Relaxed structures: Pnma Fe3C(110) on P4/nmm NaMgAs(001)

1 cell of Fe3C(110) on 2 of NaMgAs(001), with [001] along [100]; the film is strained by +4.9% and −3.8% in the plane and −0.6% along its normal. The learned potential PET-MAD placed the film on the substrate, for up to three pairs of terminations. DFT then relaxed up to 6 Å on each side of the interface, with the rest of the substrate held and the rest of the film rigid, and the same atoms of each slab alone.

The interface (12 As, 12 C, 36 Fe, 12 Mg and 12 Na atoms), relaxed in r2SCAN+rVV10:
84
Lattice="4.3654 0 0 0 8.7307 0 0 0 44.8" pbc="T T F"
Na 4.359 2.186 6.536
Na 4.359 6.552 6.536
As 2.172 0.003 7.456
As 2.172 4.369 7.456
Mg 4.353 -0.001 9.014
Mg 2.173 2.184 9.016
Mg 4.353 4.365 9.014
Mg 2.173 6.549 9.016
As 4.358 2.185 10.544
As 4.358 6.55 10.544
Na 2.183 0 11.558
Na 2.183 4.365 11.558
Na 0 2.183 13.467
Na 0 6.548 13.467
As 2.183 0 14.512
As 2.183 4.365 14.512
Mg 0 0 16.055
Mg 2.183 2.183 16.055
Mg 0 4.365 16.055
Mg 2.183 6.548 16.055
As 0 2.183 17.597
As 0 6.548 17.597
Na 2.183 0 18.642
Na 2.183 4.365 18.642
Na 0 2.183 20.551
Na 0 6.548 20.551
As 2.147 4.443 21.554
As 2.153 8.707 21.554
Mg 2.159 2.215 22.977
Mg 4.32 4.437 23.093
Mg 4.328 8.702 23.066
Mg 2.14 6.56 23.191
As 4.354 2.211 24.518
As 4.301 6.582 24.773
Na 2.084 0.128 25.348
Na 2.033 4.179 25.495
Fe 0.152 2.311 27.116
C 3.222 0.875 27.418
Fe 3.75 7.505 27.472
Fe 3.71 4.72 27.691
Fe 1.514 6.205 27.785
C 1.329 4.168 27.905
Fe 1.603 0.076 28.016
Fe 2.354 2.525 28.257
Fe 3.819 0.721 29.23
C 0.476 7.722 29.201
Fe 0.219 3.135 29.512
Fe 0.059 5.837 29.678
Fe 2.246 4.559 29.793
Fe 2.331 7.236 29.883
C 2.783 2.619 30.211
Fe 1.646 0.947 30.357
Fe 0.153 7.827 31.208
C 3.342 6.159 31.284
Fe 3.764 1.517 31.612
Fe 3.81 4.158 31.666
Fe 1.618 2.956 31.837
Fe 1.57 5.605 31.911
C 1.165 0.956 32.274
Fe 2.345 8.02 32.327
Fe 3.764 6.182 33.243
C 0.599 4.498 33.288
Fe 0.16 8.571 33.637
Fe 0.162 2.474 33.737
Fe 2.345 1.313 33.846
Fe 2.342 3.947 33.945
Fe 1.581 6.336 34.339
C 2.782 8.02 34.295
C 3.327 2.813 35.3
Fe 0.162 4.498 35.256
Fe 3.766 6.886 35.65
Fe 3.764 0.79 35.749
Fe 1.581 8.359 35.858
Fe 1.583 2.263 35.958
C 1.144 6.335 36.307
Fe 2.345 4.651 36.352
C 0.599 1.129 37.312
Fe 3.764 2.813 37.268
Fe 0.16 5.202 37.662
Fe 0.162 7.836 37.762
Fe 2.345 6.675 37.87
Fe 2.342 0.578 37.97
C 2.782 4.651 38.32
Fe 1.581 2.967 38.364

The slab of P4/nmm NaMgAs(001) alone (12 As, 12 Mg and 12 Na atoms), relaxed in r2SCAN+rVV10:
36
Lattice="4.3654 0 0 0 8.7307 0 0 0 33.6" pbc="T T F"
Na 4.359 2.186 7.285
Na 4.359 6.552 7.285
As 2.172 0.003 8.206
As 2.172 4.369 8.206
Mg 4.353 -0.001 9.764
Mg 2.173 2.184 9.765
Mg 4.353 4.365 9.764
Mg 2.173 6.549 9.765
As 4.358 2.185 11.293
As 4.358 6.55 11.293
Na 2.183 0 12.308
Na 2.183 4.365 12.308
Na 0 2.183 14.217
Na 0 6.548 14.217
As 2.183 0 15.262
As 2.183 4.365 15.262
Mg 0 0 16.804
Mg 2.183 2.183 16.804
Mg 0 4.365 16.804
Mg 2.183 6.548 16.804
As 0 2.183 18.347
As 0 6.548 18.347
Na 2.183 0 19.392
Na 2.183 4.365 19.392
Na 0 2.183 21.301
Na 0 6.548 21.301
As 2.182 0 22.338
As 2.182 4.365 22.338
Mg 4.365 0 23.881
Mg 2.182 2.182 23.881
Mg 4.365 4.365 23.881
Mg 2.182 6.548 23.881
As 4.364 2.182 25.456
As 4.364 6.548 25.456
Na 2.183 4.362 26.384
Na 2.183 8.727 26.384

The strained slab of Pnma Fe3C(110) alone (12 C and 36 Fe atoms), relaxed in r2SCAN+rVV10:
48
Lattice="4.3654 0 0 0 8.7307 0 0 0 25.6" pbc="T T F"
Fe 0.235 2.286 7.26
C 3.202 0.907 7.369
Fe 3.667 4.66 7.645
Fe 3.649 7.513 7.583
Fe 1.46 6.147 7.812
Fe 1.57 0.063 7.915
C 1.326 4.121 7.895
Fe 2.401 2.515 8.281
Fe 3.768 0.67 9.246
C 0.515 7.722 9.215
Fe 0.218 3.111 9.557
Fe 0.02 5.818 9.684
Fe 2.231 4.536 9.81
Fe 2.306 7.191 9.893
C 2.764 2.585 10.229
Fe 1.619 0.891 10.335
Fe 0.138 7.795 11.229
C 3.318 6.125 11.302
Fe 3.749 1.479 11.628
Fe 3.782 4.114 11.685
Fe 1.603 2.903 11.855
Fe 1.546 5.563 11.927
C 1.154 0.903 12.274
Fe 2.326 7.972 12.342
C 0.58 4.45 13.302
Fe 3.745 6.135 13.258
Fe 0.141 8.523 13.652
Fe 0.143 2.427 13.752
Fe 2.326 1.265 13.861
Fe 2.324 3.9 13.96
C 2.763 7.972 14.31
Fe 1.562 6.288 14.354
C 3.308 2.766 15.315
Fe 0.143 4.45 15.271
Fe 3.747 6.838 15.665
Fe 3.745 0.742 15.764
Fe 1.562 8.311 15.873
Fe 1.565 2.215 15.973
C 1.125 6.288 16.322
Fe 2.326 4.604 16.367
C 0.58 1.081 17.327
Fe 3.745 2.766 17.283
Fe 0.141 5.154 17.677
Fe 0.143 7.789 17.777
Fe 2.326 6.627 17.885
Fe 2.324 0.531 17.985
C 2.763 4.603 18.335
Fe 1.562 2.919 18.379

The interface (12 As, 12 C, 36 Fe, 12 Mg and 12 Na atoms), relaxed in r2SCAN+rVV10:
84
Lattice="4.3654 0 0 0 8.7307 0 0 0 46.08" pbc="T T F"
Na 4.359 2.186 6.979
Na 4.359 6.552 6.979
As 2.172 0.003 7.899
As 2.172 4.369 7.899
Mg 4.353 -0.001 9.457
Mg 2.173 2.184 9.459
Mg 4.353 4.365 9.457
Mg 2.173 6.549 9.459
As 4.358 2.185 10.987
As 4.358 6.55 10.987
Na 2.183 0 12.001
Na 2.183 4.365 12.001
Na 0 2.183 13.91
Na 0 6.548 13.91
As 2.183 0 14.955
As 2.183 4.365 14.955
Mg 0 0 16.498
Mg 2.183 2.183 16.498
Mg 0 4.365 16.498
Mg 2.183 6.548 16.498
As 0 2.183 18.04
As 0 6.548 18.04
Na 2.183 0 19.085
Na 2.183 4.365 19.085
Na 0 2.183 20.994
Na 0 6.548 20.994
As 2.192 0.02 22.049
As 2.203 4.296 22.046
Mg 2.206 2.155 23.648
Mg 0.018 4.368 23.589
Mg 2.183 6.524 23.555
Mg 0.002 8.677 23.604
As 4.348 6.511 25.093
As 0.045 2.161 25.167
Na 2.143 4.578 26.291
Na 1.923 8.37 26.372
Fe 0.334 2.242 27.557
Fe 3.686 0.295 28.662
C 2.403 7.556 28.739
Fe 2.617 2.678 28.946
Fe 2.814 5.472 29.041
Fe 0.593 4.191 29.109
Fe 0.739 6.754 29.254
C 0.314 2.212 29.5
Fe 1.484 0.456 29.591
C 4.079 5.682 30.595
Fe 2.936 7.382 30.621
Fe 3.678 1.07 30.943
Fe 3.626 3.695 31.025
Fe 1.409 2.479 31.193
Fe 1.518 5.129 31.241
C 1.901 0.513 31.59
Fe 0.776 7.57 31.698
Fe 3.708 5.727 32.574
C 2.538 4.082 32.663
Fe 2.923 8.154 33.003
Fe 2.984 2.076 33.064
Fe 0.781 0.856 33.216
Fe 0.763 3.527 33.306
Fe 1.538 5.925 33.707
C 0.338 7.609 33.663
Fe 2.957 4.087 34.624
C 4.158 2.403 34.668
Fe 3.719 6.475 35.018
Fe 3.721 0.379 35.117
Fe 1.538 7.948 35.226
Fe 1.536 1.852 35.326
Fe 0.774 4.24 35.72
C 1.975 5.925 35.675
Fe 3.721 2.403 36.636
C 2.52 0.718 36.68
Fe 2.959 4.791 37.03
Fe 2.957 7.426 37.13
Fe 0.774 6.264 37.238
Fe 0.777 0.168 37.338
Fe 1.538 2.556 37.732
C 0.338 4.24 37.688
Fe 2.957 0.718 38.648
C 4.158 7.765 38.693
Fe 3.719 3.107 39.042
Fe 3.721 5.741 39.142
Fe 1.538 4.579 39.251
Fe 1.536 7.214 39.35
C 1.975 2.556 39.7

The strained slab of Pnma Fe3C(110) alone (12 C and 36 Fe atoms), relaxed in r2SCAN+rVV10:
48
Lattice="4.3654 0 0 0 8.7307 0 0 0 25.6" pbc="T T F"
Fe 1.818 2.302 6.866
Fe 0.477 0.29 7.717
C 3.534 7.617 7.839
Fe 3.973 2.709 8.032
Fe 4.056 5.55 8.039
Fe 1.923 4.272 8.288
Fe 1.919 6.821 8.392
Fe 2.633 0.541 8.688
C 1.446 2.326 8.76
C 0.878 5.744 9.705
Fe 4.088 7.427 9.726
Fe 0.5 1.089 10.055
Fe 0.444 3.779 10.109
Fe 2.652 2.554 10.312
Fe 2.69 5.228 10.4
C 3.064 0.583 10.707
Fe 1.933 7.643 10.814
C 3.71 4.1 11.749
Fe 0.487 5.796 11.689
Fe 4.082 8.219 12.11
Fe 4.14 2.131 12.186
Fe 1.946 0.925 12.332
Fe 1.902 3.591 12.408
Fe 2.68 5.995 12.822
C 1.479 7.679 12.778
Fe 4.099 4.157 13.739
C 0.934 2.473 13.783
Fe 0.495 6.546 14.132
Fe 0.497 0.45 14.232
Fe 2.68 8.019 14.341
Fe 2.678 1.922 14.441
Fe 1.916 4.311 14.835
C 3.117 5.995 14.79
C 3.662 0.789 15.795
Fe 0.497 2.473 15.751
Fe 4.101 4.861 16.145
Fe 4.099 7.496 16.244
Fe 1.916 6.334 16.353
Fe 1.919 0.238 16.453
Fe 2.68 2.626 16.847
C 1.479 4.311 16.803
Fe 4.099 0.788 17.763
C 0.934 7.835 17.807
Fe 0.495 3.177 18.157
Fe 0.497 5.811 18.257
Fe 2.68 4.65 18.366
Fe 2.678 7.284 18.465
C 3.117 2.626 18.815

The interface (12 As, 12 C, 36 Fe, 12 Mg and 12 Na atoms), relaxed in r2SCAN+rVV10:
84
Lattice="4.3654 0 0 0 8.7307 0 0 0 46.08" pbc="T T F"
Na 4.359 2.186 6.675
Na 4.359 6.552 6.675
As 2.172 0.003 7.596
As 2.172 4.369 7.596
Mg 4.353 -0.001 9.153
Mg 2.173 2.184 9.155
Mg 4.353 4.365 9.153
Mg 2.173 6.549 9.155
As 4.358 2.185 10.683
As 4.358 6.55 10.683
Na 2.183 0 11.698
Na 2.183 4.365 11.698
Na 0 2.183 13.606
Na 0 6.548 13.606
As 2.183 0 14.651
As 2.183 4.365 14.651
Mg 0 0 16.194
Mg 2.183 2.183 16.194
Mg 0 4.365 16.194
Mg 2.183 6.548 16.194
As 0 2.183 17.737
As 0 6.548 17.737
Na 2.183 0 18.782
Na 2.183 4.365 18.782
Na 0 2.183 20.69
Na 0 6.548 20.69
As 2.22 4.437 21.708
As 2.176 0.034 21.794
Mg 0.035 4.422 23.205
Mg 2.179 2.225 23.272
Mg 4.348 0.056 23.414
Mg 2.207 6.611 23.353
As 4.352 2.337 24.842
As 0.045 6.512 24.872
Na 2.212 4.288 25.541
Na 1.45 0.414 26.361
Fe 0.027 6.224 27.428
C 3.711 8.232 27.681
Fe 0.096 3.18 27.752
Fe 2.258 4.801 28.092
C 2.223 2.861 28.264
Fe 2.329 7.246 28.395
Fe 3.279 1.113 28.507
C 1.022 6.045 29.233
Fe 0.29 7.979 29.354
Fe 1.142 1.638 29.609
Fe 1.037 4.22 29.925
Fe 3.216 3.09 30.021
Fe 3.406 5.735 30.011
C 3.773 1.196 30.477
Fe 2.552 8.326 30.566
Fe 1.183 6.363 31.287
C 4.317 4.696 31.521
Fe 0.374 0.049 31.815
Fe 0.407 2.664 31.875
Fe 2.568 1.523 32.062
Fe 2.542 4.153 32.109
Fe 3.341 6.543 32.483
C 2.146 8.248 32.504
Fe 0.392 4.715 33.442
C 1.592 3.03 33.486
Fe 1.153 7.103 33.836
Fe 1.155 1.007 33.936
Fe 3.338 8.576 34.044
Fe 3.336 2.48 34.144
Fe 2.574 4.868 34.538
C 3.775 6.552 34.494
C 4.32 1.346 35.499
Fe 1.155 3.03 35.455
Fe 0.394 5.418 35.848
Fe 0.392 8.053 35.948
Fe 2.574 6.891 36.057
Fe 2.576 0.795 36.157
C 2.137 4.868 36.506
Fe 3.338 3.183 36.55
Fe 0.392 1.346 37.467
C 1.592 8.392 37.511
Fe 1.153 3.734 37.861
Fe 1.155 6.369 37.961
Fe 3.338 5.207 38.069
Fe 3.336 7.841 38.169
C 3.775 3.183 38.519
Fe 2.574 1.499 38.563
Fe 1.155 8.392 39.479

The strained slab of Pnma Fe3C(110) alone (12 C and 36 Fe atoms), relaxed in r2SCAN+rVV10:
48
Lattice="4.3654 0 0 0 8.7307 0 0 0 25.6" pbc="T T F"
C 3.442 1.215 6.994
Fe 3.995 8.015 7.202
Fe 3.993 5.179 7.288
Fe 1.839 6.732 7.34
Fe 1.782 0.531 7.384
C 1.705 4.79 7.648
Fe 2.781 2.996 7.697
Fe 4.075 1.205 8.75
C 0.884 8.234 8.799
Fe 0.657 3.548 8.996
Fe 0.499 6.254 9.222
Fe 2.703 4.991 9.371
Fe 2.732 7.662 9.408
C 3.183 3.01 9.724
Fe 1.948 1.341 9.801
C 3.739 6.57 10.822
Fe 0.528 8.26 10.755
Fe 4.139 1.942 11.152
Fe 4.221 4.565 11.201
Fe 2.017 3.349 11.349
Fe 1.959 6.016 11.45
C 1.555 1.365 11.788
Fe 2.71 8.42 11.862
C 0.977 4.912 12.822
Fe 4.142 6.596 12.778
Fe 0.538 0.254 13.172
Fe 0.54 2.888 13.272
Fe 2.723 1.726 13.38
Fe 2.721 4.361 13.48
C 3.16 8.434 13.83
Fe 1.959 6.75 13.874
C 3.705 3.227 14.835
Fe 0.54 4.912 14.79
Fe 4.144 7.3 15.184
Fe 4.142 1.204 15.284
Fe 1.959 0.042 15.393
Fe 1.961 2.677 15.492
C 1.522 6.749 15.842
Fe 2.723 5.065 15.886
C 0.977 1.543 16.847
Fe 4.142 3.227 16.803
Fe 0.538 5.616 17.197
Fe 0.54 8.25 17.296
Fe 2.723 7.088 17.405
Fe 2.721 0.992 17.505
Fe 1.959 3.381 17.899
C 3.16 5.065 17.855
Fe 0.54 1.543 18.815
